Relaxed surfaces of HoNiC2 (Amm2)

Miller indices refer to the conventional cell with roughly a = 3.5 Å, b = 4.5 Å, c = 6.0 Å. A slab's termination, or an adsorbate's site, needn't be the most stable one. Unless it was free, the lattice is the bulk crystal's, which may come from another functional.

A (111) slab (6 C, 3 Ho and 3 Ni atoms), relaxed in RPBE with the first 5 atoms held:
12
Lattice="3.7764 0 0 1.052 5.1167 0 0 0 21.6419" pbc="T T F"
C 2.946 1.109 6.738
C 3.791 0.194 7.202
Ho 1.102 2.576 7.336
Ni 2.908 4.861 7.651
C 2.961 3.46 8.978
C 3.792 2.727 9.798
Ho 3.733 0.019 9.866
Ni 1.868 2.296 10.199
C 1.901 0.935 11.607
C 2.678 0.009 12.292
Ho 3.755 2.52 12.373
Ni 1.806 4.736 12.521

A (111) slab (6 C, 3 Ho and 3 Ni atoms), relaxed in RPBE with the first 7 atoms held:
12
Lattice="3.7764 0 0 1.052 5.1167 0 0 0 21.6419" pbc="T T F"
Ni 1.816 4.729 6.616
Ho 3.761 2.507 6.787
C 2.689 0 6.854
C 1.912 0.917 7.553
Ni 1.87 2.269 8.978
Ho 4.823 5.114 9.263
C 3.788 2.679 9.387
C 2.97 3.433 10.196
Ni 2.915 4.852 11.5
Ho 1.112 2.566 11.814
C 3.799 0.183 11.947
C 2.954 1.098 12.413

A (111) slab with N added as an adsorbate (12 C, 6 Ho, 1 N and 6 Ni atoms), relaxed in RPBE with the first 14 atoms held:
25
Lattice="-2.7243 5.1167 0 -4.8284 -5.1167 0 0 0 21.6419" pbc="T T F"
Ni -6.788 -0.387 6.616
Ni -3.012 -0.387 6.616
Ho -4.844 -2.61 6.787
Ho -3.792 2.507 6.787
C -4.864 0 6.854
C -1.088 0 6.854
C -5.641 0.917 7.553
C -1.864 0.917 7.553
Ni -2.958 -2.848 8.978
Ni -1.906 2.269 8.978
Ho -3.782 -0.003 9.263
Ho -0.006 -0.003 9.263
C -4.817 -2.437 9.387
C -3.765 2.679 9.387
C -5.646 -1.669 10.155
C -1.849 -1.683 10.182
Ni -5.698 -0.245 11.483
Ni -1.864 -0.239 11.452
C -3.776 0.095 11.836
C -4.78 -4.893 11.932
Ho -3.725 -2.488 11.932
Ho -2.706 2.544 11.93
C -0.816 1.117 12.404
C -4.531 0.981 12.552
N -4.622 2.114 13.188

A (111) slab with N added as an adsorbate (12 C, 6 Ho, 1 N and 6 Ni atoms), relaxed in RPBE with the first 10 atoms held:
25
Lattice="-2.7243 5.1167 0 -4.8284 -5.1167 0 0 0 21.6419" pbc="T T F"
C -4.607 1.109 6.738
C -0.831 1.109 6.738
C -4.813 -4.923 7.202
C -3.761 0.194 7.202
Ho -3.727 -2.541 7.336
Ho -2.675 2.576 7.336
Ni -5.697 -0.255 7.651
Ni -1.921 -0.255 7.651
C -5.644 -1.657 8.978
C -1.867 -1.657 8.978
C -4.821 -2.406 9.78
C -3.76 2.718 9.776
Ho -4.811 -5.089 9.888
Ho -3.813 0.043 9.874
Ni -1.911 2.251 10.139
Ni -2.974 -2.803 10.218
C -1.843 0.831 11.443
C -5.677 0.884 11.57
C -1.094 -0.021 12.195
C -4.848 0.058 12.28
Ni -3.03 -0.351 12.479
Ho -3.696 2.543 12.55
Ho -4.983 -2.592 12.567
Ni -6.778 -0.353 12.633
N -1.928 3.104 13.543
